Relaxed point defects in ZnCd2Se3 (Cc)

Each is one defect in a periodic cell, named by the atoms that it adds and removes. Nearby atoms may have rearranged, and its site needn't be the most stable one. Unless it was free, the lattice is the bulk crystal's, which may come from another functional.

One Zn vacancy (Cd64Se96Zn31, charge -2), relaxed in r2SCAN:
191
Lattice="-12.6906 0 -13.7741 12.7033 0 -13.7637 12.697 -14.6234 0.0052" pbc="T T T"
Se 12.561 -13.468 -25.143
Se 10.601 -9.628 -24.91
Se 4.23 -5.971 -24.891
Se 2.276 -2.496 -24.904
Zn 10.732 -14.571 -24.081
Cd 14.666 -14.566 -24.124
Cd 12.703 -11.095 -24.118
Cd 8.467 -10.982 -24.137
Cd 6.362 -7.332 -24.101
Zn 4.269 -3.642 -24.115
Se 4.371 -11.018 -21.637
Se 10.723 -7.347 -21.635
Se 4.373 -3.694 -21.644
Se -1.979 -0.049 -21.609
Se 8.349 -11.01 -21.459
Se 0.009 -3.512 -21.462
Se 12.706 -10.821 -21.438
Se 1.996 -7.35 -21.442
Se 6.354 -7.179 -21.439
Se 8.341 -3.697 -21.441
Se 2.001 -0.039 -21.438
Zn 6.328 -12.16 -20.658
Cd 10.588 -12.204 -20.66
Cd 14.866 -12.136 -20.653
Cd 8.532 -8.489 -20.654
Zn 12.667 -8.502 -20.657
Cd 2.173 -4.814 -20.656
Zn 6.309 -4.844 -20.657
Zn -0.02 -1.181 -20.653
Cd 4.227 -1.232 -20.655
Cd 4.225 -8.561 -20.647
Cd 10.576 -4.892 -20.641
Cd -4.171 -1.169 -20.647
Se 6.217 -12.124 -18.177
Se 18.946 -12.12 -18.167
Se -0.121 -8.477 -18.182
Se 12.581 -8.462 -18.17
Se 6.229 -4.814 -18.173
Se -0.117 -1.152 -18.165
Se 10.566 -12.294 -18.001
Se 2.242 -12.112 -17.988
Se 14.969 -12.093 -17.994
Se 4.216 -8.653 -18.004
Se 8.611 -8.441 -18
Se -2.125 -4.984 -18.019
Se 10.579 -4.982 -17.996
Se 2.265 -4.789 -18.004
Se 4.231 -1.33 -18.002
Se -4.093 -1.127 -17.994
Se 8.602 -1.139 -18.012
Cd 6.335 -14.609 -17.2
Zn 10.63 -14.608 -17.21
Cd 14.774 -14.618 -17.206
Cd 19.069 -14.603 -17.183
Zn 4.252 -10.977 -17.193
Cd 8.4 -10.967 -17.209
Zn 17.005 -10.959 -17.21
Cd 12.709 -10.948 -17.21
Zn -2.049 -7.302 -17.215
Cd 2.055 -7.32 -17.203
Cd 6.346 -7.298 -17.207
Zn 10.639 -7.295 -17.21
Cd 14.77 -7.299 -17.202
Cd -4.279 -3.653 -17.214
Cd 0.01 -3.638 -17.212
Zn 4.287 -3.644 -17.21
Cd 8.419 -3.646 -17.192
Cd 0.003 -10.94 -17.08
Se -1.975 -7.258 -14.759
Se -8.326 -3.614 -14.76
Se 4.38 -3.608 -14.752
Se 10.718 -14.573 -14.748
Se 23.558 -14.51 -14.742
Se 4.34 -10.941 -14.741
Se 17.077 -10.923 -14.749
Se 10.718 -7.27 -14.75
Se 12.701 -11.096 -14.551
Se 8.329 -10.927 -14.553
Se 6.355 -7.45 -14.552
Se 1.997 -7.27 -14.554
Se 0.01 -3.776 -14.556
Se -4.354 -3.619 -14.559
Se -6.351 -0.128 -14.556
Se 14.698 -14.573 -14.548
Se 1.847 -14.516 -14.496
Se -0.002 -11.247 -14.517
Se 21.067 -10.93 -14.525
Se 14.683 -7.276 -14.548
Se 12.709 -3.774 -14.525
Se 8.359 -3.61 -14.544
Se 6.385 -0.121 -14.54
Cd 4.105 -13.459 -13.826
Cd 8.51 -13.458 -13.761
Cd 21.367 -13.503 -13.811
Zn 12.665 -13.429 -13.771
Cd 16.953 -13.387 -13.767
Cd 2.055 -9.856 -13.818
Cd -2.004 -9.771 -13.823
Zn 6.272 -9.797 -13.786
Cd 14.884 -9.802 -13.76
Zn 19.047 -9.795 -13.771
Cd 10.56 -9.727 -13.77
Cd -4.167 -6.153 -13.769
Zn -0.026 -6.12 -13.785
Cd 4.222 -6.073 -13.772
Cd 8.524 -6.132 -13.764
Zn 12.659 -6.095 -13.773
Cd 16.916 -6.063 -13.768
Zn -6.385 -2.46 -13.789
Cd 2.188 -2.48 -13.768
Zn 6.335 -2.457 -13.776
Cd -10.51 -2.36 -13.825
Cd -2.126 -2.412 -13.774
Cd 10.59 -2.282 -13.824
Se 12.577 -13.467 -11.291
Se 6.218 -9.814 -11.299
Se 18.937 -9.813 -11.286
Se -0.119 -6.152 -11.297
Se 12.576 -6.144 -11.288
Se -6.469 -2.495 -11.302
Se 6.232 -2.497 -11.29
Se 8.606 -13.492 -11.11
Se 21.332 -13.499 -11.127
Se 4.196 -13.299 -11.148
Se 16.925 -13.288 -11.118
Se 2.243 -9.848 -11.137
Se 14.965 -9.834 -11.109
Se 10.567 -9.633 -11.121
Se -4.084 -6.175 -11.116
Se 8.609 -6.175 -11.111
Se 4.218 -5.974 -11.12
Se 2.266 -2.519 -11.117
Se -2.126 -2.318 -11.126
Se 10.569 -2.284 -11.141
Zn 4.257 -10.997 -10.361
Cd 12.704 -3.624 -10.371
Cd 6.317 -14.621 -10.342
Cd 14.772 -14.617 -10.316
Cd 8.404 -10.966 -10.328
Cd 12.706 -10.984 -10.32
Zn 16.997 -10.976 -10.326
Zn -2.059 -7.342 -10.342
Cd 2.066 -7.348 -10.344
Cd 6.354 -7.335 -10.334
Zn 10.637 -7.313 -10.332
Cd 14.763 -7.303 -10.325
Cd -4.288 -3.652 -10.331
Cd 0.01 -3.676 -10.326
Zn 4.295 -3.661 -10.329
Cd 8.453 -3.631 -10.343
Zn -2.068 -0.004 -10.326
Cd 6.395 0 -10.344
Se 4.365 -11.018 -7.881
Se 10.714 -7.353 -7.869
Se 4.364 -3.693 -7.868
Se -1.975 -0.041 -7.872
Se 6.354 -14.489 -7.68
Se 19.045 -14.491 -7.674
Se 8.341 -11.009 -7.673
Se 12.698 -10.834 -7.673
Se 1.988 -7.344 -7.677
Se 6.35 -7.183 -7.672
Se 8.332 -3.698 -7.677
Se 0.001 -3.517 -7.673
Se 1.983 -0.038 -7.675
Zn 6.312 -12.159 -6.887
Cd 4.216 -8.564 -6.894
Cd 8.524 -8.486 -6.867
Zn 12.658 -8.504 -6.878
Cd 10.576 -4.885 -6.893
Cd 2.171 -4.82 -6.87
Zn 6.307 -4.848 -6.892
Cd -4.172 -1.163 -6.882
Zn -0.037 -1.187 -6.852
Cd 4.217 -1.231 -6.874
Cd 10.572 -12.21 -6.849
Cd 14.868 -12.139 -6.838
Se 6.225 -4.816 -4.41
Se -0.128 -1.139 -4.399
Se 10.582 -12.314 -4.23
Se 4.219 -8.644 -4.241
Se 8.612 -8.452 -4.222
Se 2.251 -4.777 -4.223
Se 4.201 -1.332 -4.238
Cd 8.455 -10.989 -3.402
Cd 6.363 -7.297 -3.436
Cd 0.001 -3.593 -3.403
Zn 4.284 -3.638 -3.439
Zn -2.096 -0.01 -3.35
Cd 2.053 -0.005 -3.3
Se 6.342 -7.45 -0.781

One Cd vacancy (Cd63Se96Zn32, charge -2), relaxed in r2SCAN:
191
Lattice="-12.6906 0 -13.7741 12.7033 0 -13.7637 12.697 -14.6234 0.0052" pbc="T T T"
Se 12.589 -13.471 -25.057
Se 10.577 -9.633 -24.888
Se 4.227 -5.972 -24.89
Se 2.268 -2.518 -24.889
Cd 14.815 -14.605 -24.103
Cd 8.421 -10.964 -24.08
Cd 12.719 -10.987 -24.093
Cd 6.365 -7.322 -24.094
Zn 4.312 -3.645 -24.107
Zn -2.054 -0.001 -24.094
Se 4.377 -11.018 -21.632
Se 10.715 -7.358 -21.633
Se 4.368 -3.696 -21.638
Se -1.976 -0.04 -21.637
Se 8.34 -3.691 -21.455
Se 8.338 -11.015 -21.433
Se 12.701 -10.837 -21.437
Se 1.996 -7.351 -21.44
Se 6.359 -7.181 -21.434
Se 0.005 -3.519 -21.441
Se 1.996 -0.038 -21.447
Zn 12.663 -8.505 -20.651
Cd 10.567 -4.891 -20.656
Zn 6.317 -4.84 -20.662
Cd 4.247 -1.223 -20.673
Zn 6.316 -12.164 -20.608
Cd 10.572 -12.209 -20.611
Cd 14.884 -12.133 -20.644
Cd 4.228 -8.559 -20.644
Cd 8.528 -8.493 -20.616
Cd 2.179 -4.821 -20.642
Cd -4.164 -1.162 -20.611
Zn -0.028 -1.183 -20.644
Se 18.922 -12.12 -18.171
Se -0.114 -8.468 -18.18
Se 12.576 -8.477 -18.171
Se 6.227 -4.815 -18.176
Se -0.121 -1.155 -18.175
Se 6.246 -12.145 -18.147
Se 10.547 -12.315 -17.99
Se 2.268 -12.103 -17.999
Se 14.945 -12.093 -17.995
Se 4.226 -8.653 -18.001
Se 8.615 -8.48 -17.976
Se -2.131 -4.984 -18.004
Se 10.569 -4.997 -18.005
Se 2.258 -4.784 -17.992
Se 4.221 -1.332 -18.017
Se -4.073 -1.111 -17.987
Se 8.613 -1.129 -18.005
Cd 19.052 -14.605 -17.211
Cd 0.018 -10.954 -17.214
Zn 4.312 -10.979 -17.192
Cd 12.664 -10.971 -17.178
Zn 16.97 -10.957 -17.214
Zn -2.057 -7.296 -17.22
Cd 2.079 -7.312 -17.205
Cd 6.373 -7.305 -17.206
Zn 10.629 -7.318 -17.2
Cd 14.756 -7.313 -17.202
Cd 8.417 -3.655 -17.214
Cd -4.278 -3.615 -17.184
Cd 0.001 -3.622 -17.187
Zn 4.286 -3.642 -17.211
Cd 2.06 0 -17.206
Zn -2.037 0 -17.087
Cd 6.391 -14.602 -17.025
Cd 8.411 -10.997 -17.03
Se 17.056 -10.92 -14.751
Se -1.987 -7.267 -14.758
Se -8.326 -3.604 -14.758
Se 4.36 -3.6 -14.75
Se 23.42 -14.573 -14.748
Se 10.536 -14.44 -14.702
Se 4.385 -10.935 -14.746
Se 10.716 -7.302 -14.743
Se 14.668 -14.578 -14.553
Se 0.004 -11.092 -14.556
Se 21.029 -10.925 -14.552
Se 6.346 -7.441 -14.555
Se 1.978 -7.266 -14.55
Se 8.341 -3.617 -14.557
Se 6.348 -0.126 -14.557
Se 2.016 -14.561 -14.547
Se 12.672 -11.097 -14.535
Se 14.691 -7.274 -14.547
Se -0.045 -3.761 -14.539
Se 12.703 -3.795 -14.55
Se -4.366 -3.598 -14.542
Se 8.301 -11.152 -14.449
Se -6.136 -0.045 -14.447
Cd 4.365 -13.453 -13.815
Zn 12.551 -13.484 -13.829
Cd 21.222 -13.453 -13.76
Zn -0.018 -13.428 -13.777
Cd 16.895 -13.385 -13.768
Cd 2.209 -9.809 -13.775
Zn 6.419 -9.813 -13.828
Cd 10.426 -9.815 -13.806
Cd 14.836 -9.815 -13.762
Zn 18.995 -9.772 -13.768
Cd -2.128 -9.723 -13.773
Cd 8.53 -6.16 -13.774
Cd -4.174 -6.108 -13.77
Zn -0.049 -6.094 -13.783
Cd 4.221 -6.068 -13.771
Zn 12.647 -6.139 -13.773
Cd 16.921 -6.056 -13.768
Cd -10.515 -2.468 -13.781
Cd 2.144 -2.48 -13.774
Zn 6.315 -2.462 -13.777
Cd 10.576 -2.414 -13.772
Zn -6.397 -2.344 -13.824
Cd -2.169 -2.242 -13.817
Se 8.646 -13.502 -11.379
Se 12.561 -13.483 -11.309
Se 6.25 -9.818 -11.305
Se 18.923 -9.81 -11.284
Se 12.573 -6.156 -11.288
Se -0.121 -6.15 -11.295
Se -6.482 -2.477 -11.307
Se 6.23 -2.495 -11.294
Se 21.309 -13.487 -11.112
Se 4.249 -13.292 -11.14
Se 16.915 -13.293 -11.117
Se 2.265 -9.831 -11.118
Se 14.956 -9.84 -11.107
Se 10.551 -9.635 -11.135
Se -4.085 -6.172 -11.116
Se 8.611 -6.174 -11.118
Se 4.232 -5.974 -11.119
Se 2.263 -2.523 -11.118
Se -2.127 -2.298 -11.142
Se 10.571 -2.315 -11.123
Cd 6.495 -14.565 -10.411
Zn 10.524 -14.568 -10.36
Cd 8.428 -11.116 -10.405
Zn 4.311 -10.984 -10.362
Cd 12.672 -11.005 -10.367
Cd -4.284 -3.616 -10.371
Cd 14.731 -14.614 -10.33
Zn 16.979 -10.981 -10.32
Cd 6.364 -7.366 -10.335
Zn -2.064 -7.315 -10.334
Cd 2.07 -7.309 -10.333
Zn 10.628 -7.346 -10.337
Cd 14.766 -7.318 -10.328
Zn 4.284 -3.661 -10.327
Cd 8.418 -3.657 -10.321
Cd 12.711 -3.673 -10.324
Cd -0.019 -3.649 -10.347
Cd 6.353 -0.013 -10.316
Se 4.37 -11.013 -7.881
Se 10.714 -7.351 -7.868
Se 4.366 -3.689 -7.864
Se -1.984 -0.041 -7.881
Se 6.356 -14.478 -7.708
Se 19.054 -14.488 -7.662
Se 8.336 -11.011 -7.706
Se 12.697 -10.835 -7.687
Se 1.989 -7.351 -7.672
Se 6.351 -7.172 -7.672
Se 8.335 -3.688 -7.667
Se -0.001 -3.521 -7.677
Se 1.993 -0.045 -7.67
Zn 6.324 -12.16 -6.897
Cd 10.558 -12.208 -6.903
Cd 14.862 -12.137 -6.873
Cd 4.226 -8.559 -6.894
Cd 8.52 -8.499 -6.896
Zn 12.656 -8.509 -6.891
Cd 10.565 -4.895 -6.874
Cd 2.171 -4.819 -6.88
Zn 6.308 -4.843 -6.878
Cd -4.181 -1.154 -6.902
Zn -0.05 -1.183 -6.894
Cd 4.229 -1.23 -6.854
Se 6.228 -4.804 -4.4
Se -0.119 -1.151 -4.406
Se 10.565 -12.296 -4.244
Se 4.215 -8.641 -4.242
Se 8.607 -8.439 -4.238
Se 2.256 -4.786 -4.23
Se 4.25 -1.316 -4.215
Zn 10.631 -14.608 -3.448
Cd 8.41 -10.963 -3.446
Cd 6.352 -7.284 -3.44
Cd -0.002 -3.635 -3.444
Zn 4.28 -3.631 -3.438
Cd 2.084 -0.006 -3.427
Se 6.347 -7.443 -0.784
